Relaxed surfaces of KCrO2 (P63/mmc)

Miller indices refer to the conventional cell with roughly a = 3.0 Å, c = 11.9 Å. A slab's termination, or an adsorbate's site, needn't be the most stable one. Unless it was free, the lattice is the bulk crystal's, which may come from another functional.

A (10-12) slab (24 Cr, 24 K and 48 O atoms), relaxed in r2SCAN:
96
Lattice="6.0725 0 0 0 13.0228 0 0 0 30.0644" pbc="T T F"
O 1.49 10.334 7.939
O 4.526 10.334 7.939
K 1.53 7.79 8.005
K 4.566 7.79 8.005
O 0.014 5.613 8.673
O 3.05 5.613 8.673
K 1.523 1.082 9.08
K 4.559 1.082 9.08
Cr 3.01 10.681 9.051
Cr 6.046 10.681 9.051
Cr 1.531 4.462 9.174
Cr 4.567 4.462 9.174
O 0.011 3.106 9.403
O 3.047 3.106 9.403
O 0.015 9.204 10.244
O 3.052 9.204 10.244
O 1.496 11.468 10.235
O 4.532 11.468 10.235
K 3.027 6.819 10.949
K 6.064 6.819 10.949
O 1.5 4.582 11.077
O 4.536 4.582 11.077
Cr 3.018 3.266 11.438
Cr 6.055 3.266 11.438
Cr 1.534 9.823 11.445
Cr 4.57 9.823 11.445
K 3.024 12.887 11.749
K 6.06 12.887 11.749
O 1.502 1.993 11.778
O 4.539 1.993 11.778
O 1.508 8.18 12.621
O 4.544 8.18 12.621
O 0.013 10.399 12.655
O 3.049 10.399 12.655
O 0.009 3.504 13.429
O 3.046 3.504 13.429
K 1.523 5.69 13.414
K 4.559 5.69 13.414
Cr 1.53 2.218 13.827
Cr 4.566 2.218 13.827
Cr 3.024 8.751 13.836
Cr 6.06 8.751 13.836
O 0.01 0.941 14.226
O 3.047 0.941 14.226
K 1.524 11.828 14.223
K 4.56 11.828 14.223
O 0.011 7.097 15.009
O 3.047 7.097 15.009
O 1.507 9.325 15.055
O 4.544 9.325 15.055
O 1.508 2.458 15.838
O 4.544 2.458 15.838
K 3.03 4.594 15.842
K 6.067 4.594 15.842
Cr 3.025 1.18 16.237
Cr 6.061 1.18 16.237
Cr 1.531 7.671 16.228
Cr 4.567 7.671 16.228
O 1.509 12.917 16.636
O 4.545 12.917 16.636
K 3.032 10.732 16.651
K 6.068 10.732 16.651
O 1.505 6.022 17.41
O 4.541 6.022 17.41
O 0.011 8.241 17.443
O 3.047 8.241 17.443
O 0.016 1.406 18.286
O 3.052 1.406 18.286
K 1.531 3.535 18.316
K 4.567 3.535 18.316
Cr 1.536 0.133 18.626
Cr 4.572 0.133 18.626
Cr 3.02 6.599 18.619
Cr 6.057 6.599 18.619
O 0.018 11.84 18.988
O 3.054 11.84 18.988
K 1.527 9.602 19.115
K 4.563 9.602 19.115
O 0.022 4.954 19.829
O 3.059 4.954 19.829
O 1.503 7.218 19.821
O 4.539 7.218 19.821
O 1.507 0.293 20.661
O 4.543 0.293 20.661
Cr 3.023 11.959 20.89
Cr 6.06 11.959 20.89
K 3.031 2.316 20.984
K 6.068 2.316 20.984
Cr 1.545 5.741 21.014
Cr 4.581 5.741 21.014
O 1.504 10.809 21.392
O 4.541 10.809 21.392
O 0.029 6.088 22.126
O 3.065 6.088 22.126
K 3.024 8.632 22.06
K 6.061 8.632 22.06

A (0001) slab (8 Cr, 8 K and 16 O atoms, net moment 0.5 μB), relaxed in r2SCAN:
32
Lattice="5.2775 0 0 0 6.0725 0 0 0 27.4655" pbc="T T F"
K 1.828 2.648 7.937
K 4.467 4.943 7.937
O 3.521 3.071 9.724
O 0.882 4.52 9.724
O 3.504 0.032 9.792
O 0.865 1.486 9.792
Cr 5.262 3.02 10.741
Cr 2.623 4.571 10.741
Cr 2.635 1.519 10.759
Cr 5.274 6.071 10.759
O 1.749 0.006 11.785
O 4.388 1.512 11.785
O 1.745 3.048 11.771
O 4.384 4.543 11.771
K 0.866 1.523 13.738
K 3.505 3.032 13.728
K 0.866 4.559 13.728
K 3.505 6.068 13.738
O 1.745 0.012 15.695
O 4.384 1.507 15.695
O 1.749 3.042 15.68
O 4.388 4.549 15.68
Cr 2.623 1.534 16.724
Cr 5.274 3.035 16.706
Cr 2.635 4.556 16.706
Cr 5.262 6.056 16.724
O 3.521 0.035 17.742
O 0.882 1.484 17.742
O 3.504 3.068 17.674
O 0.865 4.523 17.674
K 4.467 1.907 19.529
K 1.828 5.684 19.529

A (10-11) slab (32 Cr, 32 K and 64 O atoms), relaxed in r2SCAN with the first 52 atoms held:
128
Lattice="6.0725 0 0 0 24.3889 0 0 0 28.0222" pbc="T T F"
O 1.508 3.482 12.076
O 4.544 3.482 12.076
O 0.01 15.676 12.076
O 3.046 15.676 12.076
K 3.032 1.382 12.514
K 6.068 1.382 12.514
K 1.523 13.577 12.514
K 4.559 13.577 12.514
Cr 3.024 10.481 12.723
Cr 6.061 10.481 12.723
Cr 1.53 22.676 12.723
Cr 4.566 22.676 12.723
K 1.523 7.386 12.932
K 4.559 7.386 12.932
K 3.032 19.581 12.932
K 6.068 19.581 12.932
O 0.01 5.287 13.37
O 3.046 5.287 13.37
O 1.508 17.481 13.37
O 4.544 17.481 13.37
O 1.508 11.287 13.806
O 4.544 11.287 13.806
O 0.01 23.482 13.806
O 3.046 23.482 13.806
Cr 1.53 4.099 14.011
Cr 4.566 4.099 14.011
Cr 3.024 16.293 14.011
Cr 6.061 16.293 14.011
O 0.01 9.105 14.216
O 3.046 9.105 14.216
O 1.508 21.299 14.216
O 4.544 21.299 14.216
O 0.01 2.911 14.652
O 3.046 2.911 14.652
O 1.508 15.105 14.652
O 4.544 15.105 14.652
K 1.523 0.811 15.09
K 4.559 0.811 15.09
K 3.032 13.006 15.09
K 6.068 13.006 15.09
Cr 1.53 9.91 15.299
Cr 4.566 9.91 15.299
Cr 3.024 22.105 15.299
Cr 6.061 22.105 15.299
K 3.032 6.815 15.509
K 6.068 6.815 15.509
K 1.523 19.01 15.509
K 4.559 19.01 15.509
O 1.508 4.716 15.946
O 4.544 4.716 15.946
O 0.01 16.91 15.946
O 3.046 16.91 15.946
K 3.02 20.786 7.591
K 6.057 20.786 7.591
O 1.502 18.636 8.32
O 4.538 18.636 8.32
Cr 3.021 17.568 9.014
Cr 6.057 17.568 9.014
O 1.499 22.351 9.125
O 4.535 22.351 9.125
O 0.035 10.322 9.206
O 3.071 10.322 9.206
O 1.503 16.288 9.496
O 4.539 16.288 9.496
K 3.027 14.2 9.62
K 6.064 14.2 9.62
K 3.025 7.819 9.845
K 6.061 7.819 9.845
Cr 1.552 10.869 10.23
Cr 4.589 10.869 10.23
Cr 3.018 23.046 10.218
Cr 6.054 23.046 10.218
K 1.523 20.139 10.378
K 4.56 20.139 10.378
O 1.505 5.792 10.849
O 4.541 5.792 10.849
O 0.013 18.045 10.858
O 3.049 18.045 10.858
O 0.027 11.885 11.24
O 3.063 11.885 11.24
O 1.499 23.948 11.199
O 4.535 23.948 11.199
Cr 3.023 4.739 11.542
Cr 6.059 4.739 11.542
Cr 1.531 16.835 11.476
Cr 4.567 16.835 11.476
O 1.506 9.631 11.676
O 4.543 9.631 11.676
O 0.01 21.816 11.682
O 3.047 21.816 11.682
O 0.012 10.761 16.346
O 3.048 10.761 16.346
O 1.508 22.965 16.34
O 4.544 22.965 16.34
Cr 3.023 3.557 16.546
Cr 6.06 3.557 16.546
Cr 1.531 15.653 16.48
Cr 4.567 15.653 16.48
O 1.491 8.507 16.782
O 4.528 8.507 16.782
O 0.019 20.833 16.823
O 3.056 20.833 16.823
O 1.505 2.347 17.165
O 4.541 2.347 17.165
O 0.013 14.6 17.173
O 3.05 14.6 17.173
K 3.031 0.253 17.645
K 6.067 0.253 17.645
Cr 3.002 9.523 17.792
Cr 6.038 9.523 17.792
Cr 1.536 21.735 17.805
Cr 4.573 21.735 17.805
K 1.529 12.573 18.177
K 4.566 12.573 18.177
K 1.527 6.192 18.403
K 4.563 6.192 18.403
O 0.015 4.104 18.526
O 3.051 4.104 18.526
O 1.483 10.07 18.817
O 4.519 10.07 18.817
O 0.019 22.43 18.897
O 3.055 22.43 18.897
Cr 1.534 2.823 19.008
Cr 4.57 2.823 19.008
O 0.016 1.756 19.702
O 3.053 1.756 19.702
K 1.534 23.995 20.432
K 4.57 23.995 20.432

A (10-10) slab (16 Cr, 16 K and 32 O atoms), relaxed in r2SCAN with the first 32 atoms held:
64
Lattice="6.0725 0 0 0 11.9055 0 0 0 27.0053" pbc="T T F"
K 3.032 2.976 11.309
K 6.068 2.976 11.309
O 0.01 6.974 11.3
O 3.046 6.974 11.3
O 0.01 10.884 11.3
O 3.046 10.884 11.3
Cr 1.53 0 12.183
Cr 4.566 0 12.183
Cr 1.53 5.953 12.183
Cr 4.566 5.953 12.183
O 0.01 1.021 13.067
O 3.046 1.021 13.067
O 0.01 4.932 13.067
O 3.046 4.932 13.067
K 3.032 8.929 13.057
K 6.068 8.929 13.057
K 1.523 2.976 13.948
K 4.559 2.976 13.948
O 1.508 6.974 13.939
O 4.544 6.974 13.939
O 1.508 10.884 13.939
O 4.544 10.884 13.939
Cr 3.024 0 14.822
Cr 6.061 0 14.822
Cr 3.024 5.953 14.822
Cr 6.061 5.953 14.822
O 1.508 1.021 15.705
O 4.544 1.021 15.705
O 1.508 4.932 15.705
O 4.544 4.932 15.705
K 1.523 8.929 15.696
K 4.559 8.929 15.696
K 3.023 8.929 7.563
K 6.06 8.929 7.563
O 1.504 7.003 8.71
O 4.54 7.003 8.71
O 1.504 10.855 8.71
O 4.54 10.855 8.71
Cr 3.023 6.092 9.623
Cr 6.059 6.092 9.623
Cr 3.023 11.767 9.623
Cr 6.059 11.767 9.623
O 1.505 0.946 10.42
O 4.541 0.946 10.42
O 1.505 5.007 10.42
O 4.541 5.007 10.42
K 1.522 8.929 10.399
K 4.559 8.929 10.399
K 3.032 2.976 16.606
K 6.068 2.976 16.606
O 0.014 6.899 16.585
O 3.05 6.899 16.585
O 0.014 10.959 16.585
O 3.05 10.959 16.585
Cr 1.531 0.139 17.382
Cr 4.568 0.139 17.382
Cr 1.531 5.814 17.382
Cr 4.568 5.814 17.382
O 0.014 1.051 18.295
O 3.05 1.051 18.295
O 0.014 4.902 18.295
O 3.05 4.902 18.295
K 1.531 2.976 19.442
K 4.567 2.976 19.442

A (21-30) slab (24 Cr, 24 K and 48 O atoms), relaxed in r2SCAN:
96
Lattice="8.0453 0 0 0 11.9055 0 0 0 27.8282" pbc="T T F"
K 6.682 2.977 7.34
O 0.066 0.936 8.215
O 0.066 5.018 8.215
K 4.857 8.93 8.232
K 3.543 2.977 8.396
Cr 1.645 5.965 8.804
O 3.287 6.879 8.771
O 3.287 10.981 8.771
Cr 1.645 11.895 8.804
O 5.271 1.129 9.137
O 5.271 4.825 9.137
Cr 6.872 0.206 9.563
Cr 6.872 5.748 9.563
K 0.565 2.977 9.694
K 2.177 8.93 9.849
O 0.477 6.945 9.858
O 0.477 10.915 9.858
O 2.325 1.116 10.139
O 2.326 4.839 10.139
Cr 4.056 0.048 10.359
Cr 4.056 5.906 10.359
O 5.729 6.922 10.714
O 5.729 10.937 10.714
K 5.717 2.977 10.801
K 7.357 8.93 10.877
O 7.464 1.057 11.176
O 7.465 4.897 11.176
Cr 1.13 0.016 11.509
Cr 1.13 5.938 11.509
O 2.841 6.944 11.715
O 2.841 10.915 11.715
K 2.88 2.977 11.776
K 4.544 8.93 11.879
O 4.591 1.015 12.11
O 4.591 4.939 12.109
Cr 6.292 0.007 12.455
Cr 6.292 5.947 12.455
K 8.025 2.977 12.822
O 8.029 6.961 12.764
O 8.029 10.899 12.765
K 1.687 8.93 12.983
O 1.694 1.033 13.115
O 1.694 4.921 13.115
Cr 3.414 5.956 13.377
Cr 3.414 11.904 13.377
O 5.133 6.982 13.714
O 5.133 10.878 13.715
K 5.14 2.977 13.819
K 6.855 8.93 14.009
O 6.863 1.029 14.114
O 6.863 4.925 14.114
Cr 0.536 0.003 14.451
Cr 0.536 5.951 14.451
O 2.256 6.986 14.713
O 2.256 10.874 14.713
K 2.263 2.977 14.846
K 3.971 8.93 15.006
O 3.966 1.008 15.064
O 3.966 4.946 15.064
Cr 5.703 5.96 15.373
Cr 5.703 11.9 15.373
O 7.404 6.968 15.719
O 7.404 10.892 15.719
K 7.452 2.977 15.949
O 1.109 0.991 16.113
O 1.109 4.963 16.113
K 1.07 8.93 16.052
Cr 2.82 5.969 16.319
Cr 2.82 11.891 16.32
O 4.531 7.01 16.653
O 4.531 10.85 16.653
K 4.638 2.977 16.951
K 6.278 8.93 17.027
O 6.267 0.97 17.114
O 6.267 4.985 17.114
Cr 7.94 6.001 17.469
Cr 7.94 11.859 17.469
O 1.624 7.068 17.689
O 1.624 10.791 17.689
O 3.473 0.992 17.97
K 1.773 2.977 17.979
O 3.473 4.962 17.97
K 3.385 8.93 18.134
Cr 5.123 6.159 18.266
Cr 5.123 11.701 18.266
O 6.725 7.081 18.691
O 6.725 10.778 18.691
Cr 2.304 0.012 19.024
Cr 2.305 5.942 19.024
O 0.663 0.926 19.057
O 0.663 5.028 19.057
K 0.407 8.93 19.433
K 7.139 2.977 19.596
O 3.884 6.889 19.613
O 3.884 10.971 19.614
K 5.313 8.93 20.488

A (21-34) slab (24 Cr, 24 K and 48 O atoms), relaxed in r2SCAN:
96
Lattice="8.0453 0 0 3.4619 12.5542 0 0 0 26.5801" pbc="T T F"
K 4.006 11.944 6.665
O 9.249 5.214 7.605
K 2.039 2.765 7.767
O 3.466 0.451 8.057
O 10.201 11.237 8.055
K 9.427 8.871 8.298
Cr 8.527 12.007 8.425
O 6.399 4.82 8.467
Cr 2.771 5.811 8.46
O 4.369 6.761 8.745
K 6.899 2.448 8.89
K 6.157 8.423 8.949
O 0.717 0.417 9.017
Cr 8.001 5.446 9.099
O 7.424 10.691 9.126
Cr 5.785 11.956 9.259
O 3.447 4.372 9.412
O 9.692 6.54 9.766
Cr 5.186 5.329 9.923
Cr 10.981 11.616 9.943
O 5.775 0.135 10.015
O 4.626 10.541 9.976
K 4.039 2.125 10.167
O 8.616 4.116 10.325
K 3.471 8.31 10.531
O 6.87 6.198 10.602
O 9.777 10.23 10.868
Cr 2.274 4.995 10.999
Cr 8.058 11.226 11.008
O 6.357 12.346 11.015
K 1.126 1.816 11.178
O 5.759 3.829 11.217
K 8.551 7.977 11.467
O 3.984 5.868 11.561
Cr 7.449 4.686 11.89
O 6.904 9.905 11.907
Cr 5.177 10.952 11.917
O 3.466 12.034 11.858
K 6.326 1.49 12.156
O 2.848 3.512 12.185
K 5.732 7.622 12.42
O 9.176 5.558 12.532
Cr 4.579 4.39 12.776
O 4.009 9.591 12.786
Cr 10.337 10.666 12.772
O 8.617 11.726 12.834
O 8.038 3.203 13.137
K 3.442 1.165 13.158
O 6.294 5.252 13.433
K 2.844 7.289 13.413
O 9.178 9.282 13.736
Cr 1.708 4.064 13.795
Cr 7.457 10.342 13.798
O 5.74 11.417 13.784
O 5.157 2.897 14.039
K 0.555 0.832 14.15
O 3.439 4.942 14.385
K 8.006 6.965 14.415
Cr 6.883 3.768 14.68
O 6.282 8.975 14.712
Cr 4.572 10.057 14.653
O 10.89 11.103 14.663
O 2.302 2.586 15.01
K 5.781 0.477 15.104
O 8.573 4.625 15.353
K 5.161 6.638 15.392
Cr 4.013 3.459 15.572
O 3.392 8.663 15.555
Cr 9.736 9.782 15.562
O 8.017 10.779 15.702
K 2.816 0.144 16.039
O 7.462 2.257 15.969
O 5.716 4.338 16.246
K 2.248 6.329 16.403
Cr 1.101 3.126 16.647
O 8.558 8.319 16.555
Cr 6.814 9.392 16.627
O 5.123 10.467 16.595
O 4.64 1.914 16.805
O 2.84 4.082 17.158
Cr 3.964 9.053 17.312
O 10.37 10.317 17.444
Cr 6.331 3.008 17.471
K 0.13 0.031 17.621
O 5.57 8.037 17.553
K 7.433 6.007 17.68
O 1.918 1.693 17.825
Cr 3.516 2.643 18.11
O 7.933 3.634 18.104
Cr 9.267 9.002 18.145
K 8.368 12.138 18.274
O 2.82 8.003 18.513
O 7.593 9.771 18.515
K 4.248 5.689 18.803
O 5.083 3.239 18.966
K 5.742 9.065 19.906
